Relaxed surfaces of GeTe2 (P21/c)

Miller indices refer to the conventional cell with roughly a = 6.6 Å, b = 19.4 Å, c = 6.8 Å, beta = 97.7°. A slab's termination, or an adsorbate's site, needn't be the most stable one. Unless it was free, the lattice is the bulk crystal's, which may come from another functional.

A (100) slab (16 Ge and 32 Te atoms), relaxed in r2SCAN+D4:
48
Lattice="6.7409 0 0 0 19.0969 0 0 0 27.4" pbc="T T F"
Te 2.002 11.229 7.124
Te 5.373 17.416 7.124
Te 5.259 12.98 7.421
Te 1.889 15.665 7.421
Ge 0.957 13.367 8.188
Ge 4.328 15.278 8.188
Ge 2.605 10.773 9.615
Ge 5.975 17.872 9.615
Te 5.117 10.396 10.188
Te 1.746 18.249 10.188
Te 1.718 3.536 10.349
Te 5.088 6.013 10.349
Te 4.967 1.005 10.492
Te 1.596 8.543 10.492
Te 1.682 12.993 10.664
Te 5.052 15.652 10.664
Ge 0.712 1.302 11.234
Ge 4.082 8.246 11.234
Ge 2.285 3.816 12.86
Ge 5.655 5.733 12.86
Te 1.403 11.133 13.615
Te 4.773 17.513 13.615
Te 4.719 3.454 13.667
Te 1.348 6.095 13.667
Te 4.696 13.002 13.733
Te 1.325 15.643 13.733
Te 1.27 1.584 13.785
Te 4.641 7.964 13.785
Ge 0.389 13.364 14.54
Ge 3.759 15.281 14.54
Ge 1.962 10.851 16.166
Ge 5.332 17.795 16.166
Te 0.992 3.445 16.736
Te 4.362 6.104 16.736
Te 4.448 10.554 16.908
Te 1.077 18.091 16.908
Te 0.956 13.084 17.051
Te 4.326 15.561 17.051
Te 4.298 0.848 17.212
Te 0.927 8.701 17.212
Ge 0.068 1.225 17.785
Ge 3.439 8.324 17.785
Ge 1.716 3.819 19.212
Ge 5.087 5.73 19.212
Te 4.155 3.431 19.979
Te 0.784 6.117 19.979
Te 0.671 1.68 20.276
Te 4.041 7.868 20.276

A (11-1) slab (24 Ge and 48 Te atoms), relaxed in r2SCAN+D4 with the first 28 atoms held:
72
Lattice="8.8655 0 0 -4.27 19.7234 0 0 0 28.9759" pbc="T T F"
Te 1.256 12.899 11.924
Te 5.611 12.853 11.905
Te 3.254 5.637 12.296
Te 7.61 5.591 12.277
Te -3.339 17.244 12.827
Te 1.107 17.909 12.933
Ge 1.012 4.965 13.406
Te -1.191 9.89 13.408
Te 3.229 10.524 13.638
Ge 5.555 14.761 13.66
Te 0.957 2.445 14.018
Te 5.312 2.495 14.024
Ge -1.204 7.4 14.17
Ge -1.094 17.261 14.171
Ge 5.474 9.857 14.806
Ge 1.094 19.719 14.804
Te -1.042 14.762 14.952
Te 3.313 14.812 14.958
Ge 7.58 2.496 15.316
Te 1.041 6.734 15.338
Te 5.461 7.367 15.568
Ge 3.258 12.293 15.57
Te -1.107 19.071 16.043
Te 7.609 0.013 16.149
Te 1.016 11.62 16.68
Te 5.526 11.666 16.699
Te 3.014 4.358 17.052
Te 7.524 4.404 17.071
Te 0.86 13.962 7.264
Te 3 6.57 7.734
Te 1.496 18.178 7.739
Te -3.152 19.129 8.24
Ge 5.679 6.341 8.313
Te 3.269 10.939 8.554
Te -0.81 12.278 8.608
Ge 1.191 15.945 8.996
Te 1.17 3.745 9.081
Te 5.619 3.836 9.311
Ge 3.179 8.45 9.45
Ge 3.526 18.374 9.378
Ge 0.995 1.303 10.036
Ge 1.209 11.073 10.052
Te 3.468 15.893 10.267
Te -1.041 16.202 10.304
Ge 3.37 3.74 10.49
Te 5.449 8.001 10.554
Te 0.907 8.621 10.803
Ge -1.014 13.719 10.942
Te 7.619 0.517 11.189
Te 3.238 1.281 11.408
Te 1.032 15.976 17.568
Te -3.349 16.74 17.787
Ge 5.284 3.538 18.033
Te 3.363 8.637 18.173
Te -1.179 9.256 18.422
Ge 0.9 13.517 18.486
Te 5.311 1.056 18.672
Te 0.802 1.364 18.709
Ge 3.061 6.184 18.924
Ge 3.275 15.954 18.939
Ge 1.091 8.807 19.526
Ge -3.526 18.606 19.598
Te -1.349 13.421 19.665
Te 3.1 13.512 19.895
Ge 3.079 1.312 19.98
Te 5.08 4.979 20.368
Te 1.001 6.318 20.422
Ge -1.409 10.916 20.663
Te 3.152 17.852 20.736
Te 1.27 10.687 21.242
Te -1.496 18.802 21.237
Te 3.41 3.295 21.712

A (011) slab (16 Ge and 32 Te atoms), relaxed in r2SCAN+D4 with the first 20 atoms held:
48
Lattice="6.5234 0 0 -0.7204 20.2389 0 0 0 27.9975" pbc="T T F"
Te 3.208 3.782 11.211
Te 2.806 12.205 11.88
Ge 1.707 14.579 12.015
Ge -0.005 19.315 12.038
Te 6.219 1.47 12.152
Te 5.859 9.794 12.782
Te 2.446 19.263 12.955
Ge 3.736 4.965 13.454
Te 2.848 7.401 13.492
Te 5.441 17.503 13.59
Te 6.165 4.956 14.407
Te 2.235 15.057 14.506
Ge 1.347 17.493 14.543
Te 2.637 3.195 15.043
Te 5.747 12.665 15.216
Te 6.107 0.75 15.846
Ge 5.088 3.143 15.96
Ge 3.375 7.879 15.983
Te 2.277 10.254 16.117
Te 1.875 18.677 16.787
Ge 4.617 2.634 6.907
Te 3.634 5.088 7.173
Te 0.434 2.843 8.224
Te 3.432 1.103 8.789
Te -0.092 10.475 8.928
Te -0.291 18.779 9.541
Ge 5.879 0.937 9.599
Ge 4.104 5.655 9.617
Te 3.004 8.03 9.771
Te 0.014 6.259 10.369
Ge 5.45 8.641 10.474
Te 2.636 16.706 10.865
Ge 0.335 11.624 11.211
Te 5.782 14.005 11.314
Te 5.824 8.453 16.683
Ge 4.748 10.835 16.787
Te 2.447 5.752 17.133
Ge -0.367 13.817 17.523
Te 5.068 16.199 17.628
Te 2.078 14.428 18.227
Ge 6.448 1.282 18.399
Ge 0.979 16.804 18.381
Te 5.373 3.68 18.457
Te 5.175 11.983 19.07
Te 2.371 1.116 19.208
Te 4.649 19.616 19.774
Te 1.449 17.37 20.824
Ge 0.466 19.824 21.091

A (110) slab (16 Ge and 32 Te atoms), relaxed in r2SCAN+D4 with the first 16 atoms held:
48
Lattice="6.7409 0 0 0.6972 20.1683 0 0 0 26.5184" pbc="T T F"
Te 2.347 14.378 11.052
Te 2.117 6.861 11.61
Ge 6.692 19.224 11.664
Te 5.717 16.802 11.875
Te 5.395 8.521 12.387
Te 2.447 19.306 12.412
Te 4.991 0.863 13.247
Te 2.043 11.647 13.272
Te 1.721 3.366 13.783
Ge 0.746 0.944 13.995
Te 5.321 13.307 14.049
Te 5.091 5.791 14.607
Ge 1.018 13.406 14.92
Te 1.95 15.826 14.904
Te 5.414 17.616 15.299
Ge 2.624 10.5 15.551
Te 2.735 13.801 7.145
Te 1.825 5.35 7.721
Te 5.986 15.406 7.941
Ge 0.152 3.336 8.463
Te 5.881 7.943 8.46
Ge 1.679 15.512 8.802
Te 2.608 17.937 8.804
Te 6.111 19.702 9.167
Ge 3.318 12.604 9.383
Ge 5.043 17.327 9.408
Te 2.314 10.208 9.502
Te 5.823 12.072 9.854
Ge 2.854 4.913 10.033
Ge 4.801 9.687 10.088
Te 1.868 2.541 10.41
Te 5.389 4.406 10.688
Ge 6.434 6.833 10.718
Ge 4.394 15.22 15.532
Te 1.596 8.117 15.775
Te 5.115 9.966 16.113
Ge 2.292 2.829 16.278
Ge 4.097 7.573 16.257
Te 1.296 0.411 16.472
Te 4.736 2.235 16.898
Ge 5.694 4.645 16.88
Te 1.638 12.285 17.171
Te 1.37 4.736 17.777
Ge 5.625 17.256 17.919
Te 4.988 14.715 18.017
Te 4.649 6.393 18.504
Te 1.383 16.802 19.064
Te 3.588 18.406 19.355

A (12-2) slab (32 Ge and 64 Te atoms), relaxed in r2SCAN+D4 with the first 44 atoms held:
96
Lattice="14.0308 0 0 2.5687 20.0881 0 0 0 28.4702" pbc="T T F"
Te 13.473 0.388 11.667
Te 11.885 15.809 11.802
Ge 8.039 7.99 11.994
Ge 12.262 13.275 12.199
Te 4.718 17.592 12.212
Te 6.221 2.869 12.26
Te 10.597 7.523 12.289
Te 14.825 12.851 12.453
Ge 8.784 3.062 12.716
Ge 7.276 17.795 12.726
Ge 6.755 0.359 12.781
Ge 5.247 15.093 12.792
Te 13.237 5.304 13.055
Te 3.434 10.632 13.219
Te 7.81 15.285 13.247
Te 9.313 0.563 13.296
Ge 1.768 4.88 13.309
Ge 5.992 10.164 13.514
Te 2.146 2.346 13.706
Te 14.589 17.766 13.84
Te 10.601 12.314 13.939
Te 6.458 7.657 14.04
Te 13.304 9.531 14.431
Te 9.161 4.874 14.531
Te 7.742 19.51 14.63
Te 3.585 14.842 14.764
Ge 13.77 7.024 14.956
Te 11.952 1.903 15.223
Ge 3.963 12.308 15.161
Te 10.449 16.625 15.174
Te 2.297 6.556 15.252
Te 6.525 11.884 15.415
Ge 0.484 2.095 15.678
Ge 13.007 16.829 15.689
Ge 15.054 19.48 15.744
Ge 10.978 14.126 15.755
Te 4.937 4.337 16.017
Te 9.165 9.665 16.181
Te 13.541 14.318 16.21
Ge 7.499 3.913 16.271
Te 3.582 19.684 16.258
Ge 11.723 9.197 16.476
Te 7.877 1.379 16.669
Te 6.289 16.799 16.803
Ge 4.211 6.941 7.089
Te 1.496 6.943 7.393
Te 4.726 4.408 7.771
Te 3.172 19.693 7.972
Te 12.959 14.047 8.196
Te 1.866 11.262 8.473
Te 13.216 18.317 8.932
Te 0.555 3.864 9.144
Ge 2.128 8.72 9.118
Te 4.635 8.239 9.487
Ge 3.094 4.06 9.684
Ge 1.024 1.377 9.826
Te 11.938 12.074 9.778
Ge 15.666 18.689 9.782
Ge 13.634 15.967 9.921
Ge 10.162 6.015 10.056
Te 7.463 6.212 10.221
Te 3.585 1.572 10.339
Te 2.159 16.175 10.409
Ge 14.41 11.118 10.537
Te 10.474 3.474 10.841
Te 8.879 18.718 10.908
Te 14.499 8.613 11.17
Te 4.615 13.036 11.338
Te 7.467 10.492 11.431
Te 3.43 5.884 11.562
Te 2.302 11.304 16.909
Te 12.295 6.695 17.04
Te 1.116 4.152 17.132
Te 5.263 8.574 17.301
Te 9.288 13.714 17.629
Te 13.452 18.558 17.562
Ge 5.352 6.069 17.933
Te 3.572 1.013 18.062
Te 2.146 15.616 18.131
Te 12.299 10.976 18.249
Ge 9.6 11.173 18.414
Ge 6.128 1.221 18.55
Ge 4.707 15.811 18.644
Te 7.824 5.113 18.692
Ge 6.664 18.587 18.688
Ge 2.638 13.128 18.786
Te 15.127 8.949 18.983
Te 5.177 13.324 19.326
Ge 3.603 8.468 19.352
Te 9.114 18.959 19.538
Te 3.865 5.926 19.997
Te 6.803 3.141 20.275
Te 5.127 17.583 20.498
Te 15.036 12.78 20.699
Te 4.235 10.245 21.077
Ge 1.52 10.247 21.382

A (12-2) slab (32 Ge and 64 Te atoms), relaxed in r2SCAN+D4 with the first 44 atoms held:
96
Lattice="14.0308 0 0 2.5687 20.0881 0 0 0 28.4702" pbc="T T F"
Te 13.473 0.388 11.667
Te 11.885 15.809 11.802
Ge 8.039 7.99 11.994
Ge 12.262 13.275 12.199
Te 4.718 17.592 12.212
Te 6.221 2.869 12.26
Te 10.597 7.523 12.289
Te 14.825 12.851 12.453
Ge 8.784 3.062 12.716
Ge 7.276 17.795 12.726
Ge 6.755 0.359 12.781
Ge 5.247 15.093 12.792
Te 13.237 5.304 13.055
Te 3.434 10.632 13.219
Te 7.81 15.285 13.247
Te 9.313 0.563 13.296
Ge 1.768 4.88 13.309
Ge 5.992 10.164 13.514
Te 2.146 2.346 13.706
Te 14.589 17.766 13.84
Te 10.601 12.314 13.939
Te 6.458 7.657 14.04
Te 13.304 9.531 14.431
Te 9.161 4.874 14.531
Te 7.742 19.51 14.63
Te 3.585 14.842 14.764
Ge 13.77 7.024 14.956
Te 11.952 1.903 15.223
Ge 3.963 12.308 15.161
Te 10.449 16.625 15.174
Te 2.297 6.556 15.252
Te 6.525 11.884 15.415
Ge 0.484 2.095 15.678
Ge 13.007 16.829 15.689
Ge 15.054 19.48 15.744
Ge 10.978 14.126 15.755
Te 4.937 4.337 16.017
Te 9.165 9.665 16.181
Te 13.541 14.318 16.21
Ge 7.499 3.913 16.271
Te 3.582 19.684 16.258
Ge 11.723 9.197 16.476
Te 7.877 1.379 16.669
Te 6.289 16.799 16.803
Ge 4.206 6.905 7.081
Te 1.502 6.965 7.376
Te 4.702 4.374 7.761
Te 3.174 19.682 7.973
Te 12.962 14.04 8.206
Te 1.88 11.275 8.482
Te 13.223 18.311 8.923
Ge 2.161 8.735 9.103
Te 0.539 3.847 9.167
Te 4.669 8.247 9.433
Ge 3.079 4.055 9.693
Ge 1.027 1.362 9.825
Te 11.94 12.063 9.783
Ge 15.667 18.682 9.787
Ge 13.638 15.966 9.925
Ge 10.173 6.014 10.049
Te 7.474 6.187 10.242
Te 3.587 1.568 10.342
Te 2.163 16.172 10.419
Ge 14.418 11.111 10.542
Te 10.475 3.471 10.841
Te 8.878 18.718 10.908
Te 14.536 8.6 11.158
Te 4.676 13.108 11.262
Te 7.463 10.491 11.427
Te 3.418 5.881 11.552
Te 2.313 11.306 16.918
Te 12.298 6.697 17.043
Te 1.055 4.08 17.208
Te 5.226 8.588 17.312
Te 9.287 13.716 17.629
Te 13.453 18.558 17.562
Ge 5.343 6.077 17.928
Te 3.568 1.016 18.051
Te 2.144 15.62 18.128
Te 12.288 11.001 18.229
Ge 9.588 11.173 18.421
Ge 6.124 1.222 18.545
Ge 4.704 15.826 18.645
Te 7.821 5.125 18.687
Ge 6.663 18.594 18.684
Ge 2.652 13.133 18.777
Te 15.093 8.941 19.038
Te 5.192 13.341 19.303
Ge 3.571 8.453 19.367
Te 9.107 18.965 19.547
Te 3.851 5.912 19.989
Te 6.799 3.148 20.264
Te 5.125 17.594 20.497
Te 15.06 12.814 20.709
Te 4.229 10.223 21.094
Ge 1.525 10.283 21.389

A (111) slab (24 Ge and 48 Te atoms), relaxed in r2SCAN+D4 with the first 50 atoms held:
72
Lattice="9.8688 0 0 4.7883 19.6041 0 0 0 32.0573" pbc="T T F"
Te 10.852 13.4 11.446
Te 5.914 13.431 11.532
Te 8.743 6.173 11.894
Ge 9.629 15.63 11.947
Te 11.055 17.786 12.37
Ge 7.365 8.319 12.491
Te 6.185 18.438 12.532
Te 8.725 10.489 12.962
Ge 9.906 0.989 13.064
Te 3.726 11.145 13.103
Te 6.345 3.113 13.537
Te 1.415 3.178 13.473
Ge 12.169 13.267 13.673
Ge 7.569 5.336 14.069
Te 13.392 15.49 14.205
Te 8.454 15.425 14.269
Te 6.142 7.458 14.639
Ge 9.832 17.614 14.677
Te 11.013 8.114 14.78
Te 3.684 0.165 15.21
Ge 12.372 10.284 15.251
Te 8.683 0.816 15.372
Ge 10.109 2.973 15.794
Te 6.064 12.399 15.761
Te 10.994 12.429 15.848
Te 3.955 5.172 16.209
Te 8.886 5.203 16.296
Ge 4.84 14.629 16.263
Te 6.267 16.785 16.685
Ge 2.577 7.318 16.807
Te 11.265 17.436 16.847
Te 3.937 9.488 17.277
Te 8.807 10.144 17.418
Ge 9.906 19.592 17.38
Te 6.495 2.177 17.789
Te 1.557 2.111 17.853
Ge 7.381 12.266 17.989
Ge 2.781 4.335 18.384
Te 8.604 14.489 18.52
Te 3.666 14.423 18.585
Te 11.223 6.457 18.955
Ge 5.044 16.612 18.993
Te 6.224 7.113 19.096
Te 13.553 18.768 19.526
Ge 7.584 9.283 19.566
Te 8.683 19.419 19.688
Ge 5.321 1.971 20.11
Te 6.206 11.428 20.164
Te 9.036 4.171 20.525
Te 4.097 4.202 20.612
Te 5.665 14.479 7.172
Ge 4.238 16.681 7.57
Te 5.982 18.624 8.146
Te 8.519 12.216 8.811
Ge 7.027 14.296 9.326
Te 8.272 16.506 9.902
Te 13.292 16.353 10.1
Te 5.995 9.131 10.443
Ge 4.689 18.601 10.387
Ge 7.311 11.306 10.93
Te 8.367 1.147 10.999
Ge 7.639 6.295 21.127
Te 6.582 16.455 21.058
Te 8.955 8.471 21.615
Ge 5.18 18.604 21.67
Te 1.657 1.248 21.957
Te 6.678 1.096 22.156
Ge 7.923 3.305 22.731
Te 6.431 5.385 23.246
Te 13.756 18.582 23.911
Ge 0.843 0.921 24.487
Te 9.285 3.123 24.885

A (14-1) slab (40 Ge and 80 Te atoms), relaxed in r2SCAN+D4 with the first 26 atoms held:
120
Lattice="8.8655 0 0 0.6509 27.4562 0 0 0 34.4927" pbc="T T F"
Ge 5.474 5.752 14.818
Ge 3.636 23.119 14.842
Ge 3.066 0.444 16.423
Ge 5.555 10.533 16.399
Ge 5.689 17.709 16.532
Ge 3.258 7.431 16.74
Te 5.526 13.086 16.983
Te 3.079 2.966 17.072
Te 1.282 20.209 17.139
Te 5.962 26.722 17.072
Te 5.638 20.249 17.17
Te 1.016 6.278 17.336
Te 3.489 16.51 17.25
Te 3.58 23.831 17.335
Te 7.935 23.801 17.295
Te 5.526 6.307 17.376
Te 1.107 13.599 17.421
Te 3.313 9.899 17.532
Te 7.823 9.86 17.501
Te 7.499 3.386 17.599
Te 1.516 27.143 17.598
Te 7.934 17.022 17.688
Ge 1.338 22.678 17.931
Ge 7.772 12.399 18.139
Ge 0.879 2.208 18.248
Ge 7.906 19.576 18.272
Te 6.158 23.755 7.287
Te 5.083 15.631 7.993
Ge 4.388 22.016 8.23
Te 6.534 20.108 9.004
Ge 5.786 17.665 9.659
Ge 6.019 24.684 9.679
Te 2.737 3.706 9.844
Te 6.01 13.932 9.954
Te 6.078 27.279 10.063
Ge 3.575 14.951 10.295
Te 3.839 23.447 10.388
Te 1.686 27.311 10.366
Te 7.376 3.188 10.515
Te 1.279 13.126 10.476
Te 1.647 20.765 10.494
Te 1.446 6.145 10.568
Te 3.566 9.588 10.635
Te 8.104 16.896 10.609
Te 8.107 11.036 10.77
Ge 8.279 19.506 10.943
Te 8.284 24.086 10.891
Ge 0.922 2.349 11.045
Te 3.669 17.492 11.144
Ge 3.859 7.056 11.298
Ge 8.244 26.651 11.346
Ge 1.166 8.938 11.469
Ge 7.557 3.934 12.988
Ge 1.221 14.049 12.953
Ge 1.37 21.359 13.026
Te 7.524 6.505 13.416
Ge 7.923 10.998 13.405
Te 7.923 20.192 13.441
Te 1.256 16.644 13.465
Te 0.981 2.845 13.624
Te 1.397 23.878 13.707
Te 5.919 23.722 13.773
Te 8.123 27.397 13.838
Te 5.585 9.92 13.866
Te 3.63 27.318 13.874
Te 1.256 9.835 14.044
Te 3.527 13.426 14.003
Te 5.71 17.157 14.001
Te 7.861 13.477 14.148
Te 5.389 3.219 14.233
Te 3.151 6.794 14.151
Te 3.555 20.559 14.229
Ge 5.914 26.207 14.496
Ge 3.492 15.958 14.705
Ge 0.92 6.997 19.83
Ge 8.021 24.393 19.853
Ge 1.142 14.143 19.964
Ge 7.54 3.936 20.181
Te 8.076 26.918 20.446
Te 1.02 9.546 20.461
Te 5.639 16.626 20.517
Te 1.465 23.311 20.52
Te 3.371 20.256 20.631
Te 7.784 12.948 20.671
Te 1.118 16.676 20.664
Te 5.304 2.73 20.754
Te 0.937 2.794 20.808
Te 7.896 20.185 20.804
Te 7.512 6.419 20.906
Te 3.118 6.175 20.966
Te 5.474 9.918 21.052
Te 3.409 13.454 21.149
Te 3.62 27.251 21.071
Te 5.961 23.603 21.22
Ge 5.569 19.096 21.276
Ge 3.229 8.688 21.594
Ge 3.421 16.037 21.711
Ge 5.916 26.164 21.69
Ge 5.084 3.416 23.235
Ge 3.447 21.117 23.216
Ge 0.742 22.997 23.377
Te 1.072 12.495 23.455
Ge 5.337 10.402 23.621
Ge 3.031 0.219 23.66
Te 5.374 19.049 23.914
Te 5.437 5.884 23.997
Te 5.442 13.005 24.018
Te 1.045 20.458 24.028
Te 3.167 23.886 24.094
Te 3.238 8.987 24.185
Te 3.424 16.897 24.213
Te 6.099 26.871 24.167
Te 2.903 2.708 24.389
Te 7.316 3.779 24.405
Ge 1.18 14.978 24.435
Te 7.566 15.929 24.605
Te 1.861 26.327 24.848
Ge 7.792 12.23 24.873
Te 7.332 9.678 25.119
Te 8.421 14.274 26.622

A (14-2) slab (32 Ge and 64 Te atoms), relaxed in r2SCAN+D4 with the first 44 atoms held:
96
Lattice="14.0308 0 0 5.1375 22.8048 0 0 0 25.9134" pbc="T T F"
Ge 5.247 13.795 10.642
Te 2.297 4.912 10.799
Te 13.304 7.998 10.779
Te 13.014 22.349 10.823
Te 4.937 2.571 10.962
Te 10.601 10.813 11.027
Te 16.042 19.286 10.955
Ge 7.499 2.095 11.097
Te 7.81 13.862 11.132
Ge 7.276 16.422 11.281
Ge 9.323 18.968 12.023
Ge 3.963 10.49 12.206
Te 8.79 21.528 12.172
Te 0.862 1.772 12.276
Te 6.525 10.015 12.342
Te 14.589 16.104 12.349
Te 12.189 4.587 12.525
Te 9.165 7.673 12.505
Te 3.585 13.041 12.481
Te 11.882 19.031 12.573
Ge 11.723 7.145 12.668
Ge 11.353 21.595 12.662
Ge 5.47 3.737 13.245
Ge 10.978 12.092 13.252
Te 10.449 14.656 13.341
Te 8.028 3.209 13.409
Te 5.004 6.295 13.389
Te 4.715 20.646 13.432
Te 10.668 0.868 13.572
Te 2.301 9.11 13.637
Te 7.742 17.583 13.564
Ge 13.23 0.392 13.707
Te 13.541 12.159 13.741
Ge 13.007 14.719 13.89
Ge 15.054 17.265 14.633
Ge 9.694 8.787 14.816
Te 14.521 19.825 14.781
Te 6.593 0.069 14.886
Te 12.256 8.311 14.951
Te 6.289 14.401 14.958
Te 3.889 2.884 15.134
Te 14.896 5.97 15.114
Te 9.316 11.338 15.091
Ge 17.084 19.892 15.271
Te 17.101 19.471 7.159
Te 13.225 17.701 7.635
Te 10.655 6.161 7.668
Te 13.117 12.712 7.664
Ge 1.936 4.045 8.207
Te 2.267 1.369 8.345
Ge 8.56 7.059 8.447
Te 7.642 9.42 8.421
Te 13.251 4.017 8.517
Te 4.777 12.271 8.532
Ge 13.63 15.244 8.456
Te 16.206 15.437 8.719
Ge 15.62 18.023 8.682
Te 12.043 0.543 9.275
Te 8.859 3.401 9.304
Ge 17.565 20.759 9.382
Te 3.646 9.982 9.573
Te 6.985 5.5 9.737
Te 8.875 17.8 9.759
Ge 11.963 12.716 9.925
Ge 0.524 0.528 9.983
Te 6.087 20.747 9.981
Ge 5.958 8.429 10.228
Te 11.844 15.23 10.377
Ge 13.795 5.4 10.637
Te 4.747 16.366 10.587
Ge 3.398 5.483 15.277
Te 17.583 17.32 15.327
Te 10.487 18.457 15.536
Ge 11.235 2.453 15.686
Ge 2.638 10.355 15.93
Te 16.243 12.94 15.932
Ge 10.367 20.971 15.988
Te 10.208 5.383 16.177
Te 13.456 15.887 16.155
Te 13.547 0.901 16.341
Ge 4.765 12.928 16.532
Te 8.334 7.481 16.609
Te 5.151 10.34 16.638
Ge 6.71 15.664 17.231
Te 6.124 18.25 17.194
Te 3.943 6.865 17.397
Te 17.554 21.416 17.382
Te 9.551 1.463 17.493
Ge 8.633 3.824 17.467
Ge 8.7 18.443 17.457
Te 14.926 9.513 17.569
Ge 15.257 6.837 17.707
Te 6.538 4.721 18.245
Te 9.214 20.975 18.249
Te 9.106 15.986 18.279
Te 5.23 14.216 18.755

A (110) slab (16 Ge and 32 Te atoms), relaxed in r2SCAN+D4 with the first 17 atoms held:
48
Lattice="6.7409 0 0 0.6972 20.1683 0 0 0 27.266" pbc="T T F"
Te 1.62 8.103 11.172
Te 5.12 9.98 11.56
Ge 2.353 2.865 11.731
Ge 4.117 7.582 11.715
Te 1.327 0.466 11.967
Ge 5.723 4.676 12.346
Te 4.791 2.256 12.362
Te 1.649 12.292 12.659
Te 1.42 4.775 13.217
Ge 5.995 17.138 13.272
Te 5.02 14.717 13.483
Te 4.698 6.435 13.995
Te 1.75 17.22 14.019
Te 1.346 9.561 14.879
Te 4.991 18.945 14.854
Te 1.024 1.28 15.391
Ge 0.746 19.027 15.602
Ge 6.521 18.447 8.028
Te 2.372 19.053 8.183
Te 5.035 0.737 8.655
Te 2.04 11.634 8.756
Te 1.768 3.331 9.246
Ge 0.739 0.938 9.441
Te 5.324 13.339 9.504
Te 5.115 5.805 10.095
Te 1.946 15.786 10.328
Ge 1.012 13.378 10.384
Te 5.327 17.691 10.777
Ge 2.625 10.493 11.023
Ge 4.391 15.233 10.993
Te 4.684 11.269 15.64
Te 4.309 3.729 16.211
Te 1.251 13.863 16.356
Ge 7.131 11.416 16.487
Ge 3.666 13.235 16.958
Te 4.798 15.593 17.011
Ge 1.9 8.464 17.2
Te 0.866 6.085 17.461
Te 4.389 7.91 17.772
Ge 1.639 0.768 17.87
Ge 3.374 5.518 17.891
Te 1.288 18.55 18.095
Te 4.077 0.166 18.48
Ge 4.998 2.593 18.458
Te 0.97 10.333 18.761
Te 4.723 13.816 19.207
Te 0.692 2.7 19.321
Te 3.959 4.308 20.121

A (15-1) slab (32 Ge and 64 Te atoms), relaxed in r2SCAN+D4 with the first 44 atoms held:
96
Lattice="8.8655 0 0 -3.6192 31.1888 0 0 0 28.3817" pbc="T T F"
Te 5.638 7.131 11.578
Te 7.934 3.867 11.738
Ge 3.717 14.818 11.677
Ge 4.153 30.411 11.678
Te -0.93 10.648 12.093
Te 3.58 10.673 12.136
Te 5.962 13.576 12.193
Ge 7.906 6.341 12.6
Ge 1.338 9.461 12.602
Te 3.73 17.253 12.6
Te 1.516 13.936 12.762
Ge 3.908 21.728 12.76
Ge -2.659 24.848 12.762
Te -0.716 17.613 13.169
Te 1.666 20.516 13.226
Te 6.176 20.541 13.269
Te -2.688 27.322 13.624
Ge 1.094 0.778 13.684
Ge 1.529 16.371 13.685
Te -0.391 24.059 13.784
Te 3.964 24.094 13.819
Te 1.758 27.783 14.115
Te 4.14 30.696 14.266
Te 1.042 3.232 14.598
Te 5.552 3.196 14.562
Ge -0.879 10.919 14.697
Ge -0.443 26.512 14.698
Te -0.28 31.157 14.758
Te 3.34 6.749 15.112
Te 7.85 6.774 15.156
Te 1.367 9.677 15.212
Ge 3.31 2.442 15.619
Ge 5.608 5.562 15.621
Te -0.866 13.354 15.62
Te 5.786 10.037 15.782
Ge -0.687 17.829 15.78
Ge 1.611 20.949 15.782
Te 3.554 13.714 16.189
Te 5.937 16.617 16.246
Te 1.581 16.642 16.289
Te 1.582 23.423 16.644
Ge 5.799 12.472 16.704
Ge 1.744 28.068 16.704
Te 3.879 20.159 16.804
Te 1.114 27.057 7.978
Te 5.657 4.028 8.249
Te 1.699 9.927 8.274
Te 6.048 11.106 8.571
Te -1.075 14.948 8.559
Te 3.593 7.859 8.756
Ge 3.963 2.126 9.004
Te 3.548 14.426 9.13
Te 6.451 17.311 9.47
Ge 3.849 10.274 9.603
Ge 5.934 13.498 9.568
Te 2.112 25.027 9.575
Te 6.13 0.118 9.713
Te -0.335 20.755 9.907
Ge 1.857 28.779 9.933
Te 4.145 22.128 10.158
Te -2.634 24.209 10.178
Ge -0.311 25.963 10.158
Ge -0.014 18.174 10.252
Ge 6.131 19.974 10.62
Ge 5.593 4.631 10.757
Te 4.139 27.909 10.84
Te 1.15 0.447 11.119
Te 3.444 3.278 11.32
Te -0.202 28.338 11.434
Te 1.305 7.065 11.593
Te -0.655 20.225 16.789
Te -2.767 30.141 16.948
Te 6.072 24.012 17.061
Te -0.499 26.843 17.262
Te 1.758 30.57 17.542
Ge 3.923 22.659 17.625
Ge 3.386 7.317 17.762
Ge 0.665 9.116 18.13
Ge 0.962 1.327 18.224
Te 3.285 3.081 18.204
Te 5.371 5.163 18.223
Ge 4.04 29.7 18.448
Te 0.986 6.535 18.475
Te 3.386 27.172 18.669
Te 7.404 2.263 18.806
Ge 3.582 13.792 18.813
Ge 5.667 17.016 18.779
Te 3.065 9.98 18.912
Te 5.969 12.864 19.252
Ge 5.553 25.164 19.378
Te 5.923 19.432 19.625
Te 1.726 12.342 19.823
Te 3.468 16.184 19.811
Te -1.049 17.363 20.108
Te 3.859 23.262 20.133
Te 8.403 0.233 20.403
